Relaxed structures: P6/mmm NdGa2(10-12) on P4/nmm LaCuOSe(100)

1 cell of NdGa2(10-12) on 1 of LaCuOSe(100), with [1-210] along [010]; the film is strained by +3.0% and −4.5% in the plane and +1.1% along its normal. The learned potential PET-MAD placed the film on the substrate, for up to three pairs of terminations. DFT then relaxed up to 6 Å on each side of the interface, with the rest of the substrate held and the rest of the film rigid, and the same atoms of each slab alone.

The interface (9 Cu, 14 Ga, 9 La, 7 Nd, 9 O and 9 Se atoms), relaxed in r2SCAN+rVV10:
57
Lattice="4.0426 0 0 0 8.7482 0 0 0 44.8" pbc="T T F"
Se 2.026 7.376 7.212
O 0.002 3.959 7.275
La 2.023 2.94 7.454
Cu 0.007 8.452 7.804
La 0.001 5.516 9.141
O 2.022 4.322 9.241
Se 0.005 1.455 9.448
Cu 2.028 8.581 9.399
O 0.001 4.395 11.29
La 2.022 3.161 11.37
Se 2.024 7.193 11.373
Cu 0.005 8.653 11.392
Cu 2.021 0 13.354
Se 0 1.47 13.354
O 2.021 4.374 13.354
La 0 5.61 13.354
Cu 0 0 15.375
La 2.021 3.139 15.375
O 0 4.374 15.375
Se 2.021 7.278 15.375
Cu 2.021 0 17.396
Se 0 1.47 17.396
O 2.021 4.374 17.396
La 0 5.61 17.396
La 2.02 3.123 19.408
O 4.041 4.37 19.418
Se 2.02 7.28 19.442
Cu 4.042 8.727 19.379
Se 4.038 1.349 21.441
O 2.019 4.4 21.408
La 4.04 5.616 21.432
Cu 2.017 8.652 21.563
La 2.017 2.972 23.289
O 4.039 4.296 23.375
Se 2.015 7.485 23.78
Cu 4.036 0.191 24.458
Nd 4.036 5.598 25.292
Ga 4.036 2.101 25.985
Ga 2.015 3.425 26.407
Nd 2.015 0.075 26.937
Ga 2.014 5.5 27.745
Ga 4.035 6.702 28.267
Nd 4.035 3.334 28.915
Ga 4.036 0.062 29.509
Ga 2.015 1.151 30.209
Nd 2.013 6.621 30.753
Ga 2.012 3.318 31.373
Ga 4.033 4.436 32.01
Nd 4.041 1.038 32.687
Ga 4.033 6.553 33.313
Ga 2.012 7.539 34.2
Nd 2.019 4.269 34.515
Ga 2.012 1.082 35.158
Ga 4.034 2.207 35.864
Nd 4.038 7.699 36.608
Ga 4.04 4.477 36.886
Ga 2.019 5.712 37.43

The strained slab of P6/mmm NdGa2(10-12) alone (14 Ga and 7 Nd atoms), relaxed in r2SCAN+rVV10:
21
Lattice="4.0426 0 0 0 8.7482 0 0 0 25.6" pbc="T T F"
Nd 4.029 5.374 6.863
Ga 4.029 1.92 7.413
Ga 2.008 3.259 7.694
Nd 2.008 8.711 8.519
Ga 2.008 5.381 9.115
Ga 4.029 6.551 9.743
Nd 4.03 3.234 10.393
Ga 4.03 8.725 10.924
Ga 2.01 1.006 11.713
Nd 2.007 6.486 12.221
Ga 2.006 3.183 12.841
Ga 4.028 4.301 13.478
Nd 4.036 0.903 14.155
Ga 4.027 6.418 14.781
Ga 2.007 7.404 15.668
Nd 2.014 4.134 15.984
Ga 2.007 0.947 16.626
Ga 4.028 2.072 17.332
Nd 4.032 7.564 18.076
Ga 4.034 4.341 18.354
Ga 2.014 5.576 18.898

The interface (9 Cu, 14 Ga, 9 La, 7 Nd, 9 O and 9 Se atoms), relaxed in r2SCAN+rVV10:
57
Lattice="4.0426 0 0 0 8.7482 0 0 0 43.2" pbc="T T F"
O 0.002 3.959 6.632
Se 2.026 7.376 6.568
La 2.023 2.94 6.811
Cu 0.007 8.452 7.16
La 0.001 5.516 8.498
O 2.022 4.322 8.597
Se 0.005 1.455 8.805
Cu 2.028 8.581 8.755
O 0.001 4.395 10.647
La 2.022 3.161 10.726
Se 2.024 7.193 10.729
Cu 0.005 8.653 10.748
Cu 2.021 0 12.71
Se 0 1.47 12.71
O 2.021 4.374 12.71
La 0 5.61 12.71
Cu 0 0 14.732
La 2.021 3.139 14.732
O 0 4.374 14.732
Se 2.021 7.278 14.732
Cu 2.021 0 16.753
Se 0 1.47 16.753
O 2.021 4.374 16.753
La 0 5.61 16.753
La 2.021 3.13 18.789
O 0 4.365 18.789
Se 2.022 7.266 18.764
Cu 0.002 8.744 18.766
Cu 2.02 0.106 20.677
Se 4.041 1.547 20.751
La 0.001 5.555 20.82
O 2.022 4.318 20.893
Se 2.023 7.198 22.564
Cu 0.009 0.144 22.674
La 2.022 3.313 23.063
O 0 4.574 23.053
Ga 2.021 8.654 24.603
Ga 0 1.183 24.818
Nd 0.001 6.259 24.852
Ga 0.001 3.143 26.197
Ga 2.022 4.423 26.366
Nd 2.022 1.104 27.269
Ga 2.022 6.493 27.687
Ga 0 7.601 28.397
Nd 0 4.358 29.014
Ga 0 1.021 29.612
Ga 2.022 2.139 30.249
Nd 2.022 7.581 30.865
Ga 2.017 4.164 31.658
Ga 4.038 5.399 32.066
Nd 0.008 1.996 32.793
Ga 4.041 7.337 33.585
Ga 2.02 8.609 34.037
Nd 2.022 5.21 34.731
Ga 2.024 1.867 35.611
Ga 0.002 3.229 35.83
Nd 0 8.516 36.414

The strained slab of P6/mmm NdGa2(10-12) alone (14 Ga and 7 Nd atoms), relaxed in r2SCAN+rVV10:
21
Lattice="4.0426 0 0 0 8.7482 0 0 0 25.6" pbc="T T F"
Ga 2.022 8.192 6.767
Ga 0.001 0.668 7.409
Nd 0.001 6.313 7.777
Ga 0.001 3.01 8.398
Ga 2.022 4.159 9.031
Nd 2.023 0.955 9.672
Ga 2.022 6.292 10.266
Ga 0.001 7.446 10.886
Nd 0.001 4.172 11.539
Ga 0.001 0.84 12.104
Ga 2.023 1.959 12.741
Nd 2.023 7.401 13.357
Ga 2.018 3.983 14.15
Ga 4.039 5.218 14.558
Nd 0.009 1.816 15.285
Ga 4.042 7.156 16.076
Ga 2.022 8.428 16.529
Nd 2.023 5.029 17.223
Ga 2.025 1.686 18.102
Ga 0.003 3.048 18.321
Nd 0.001 8.335 18.906
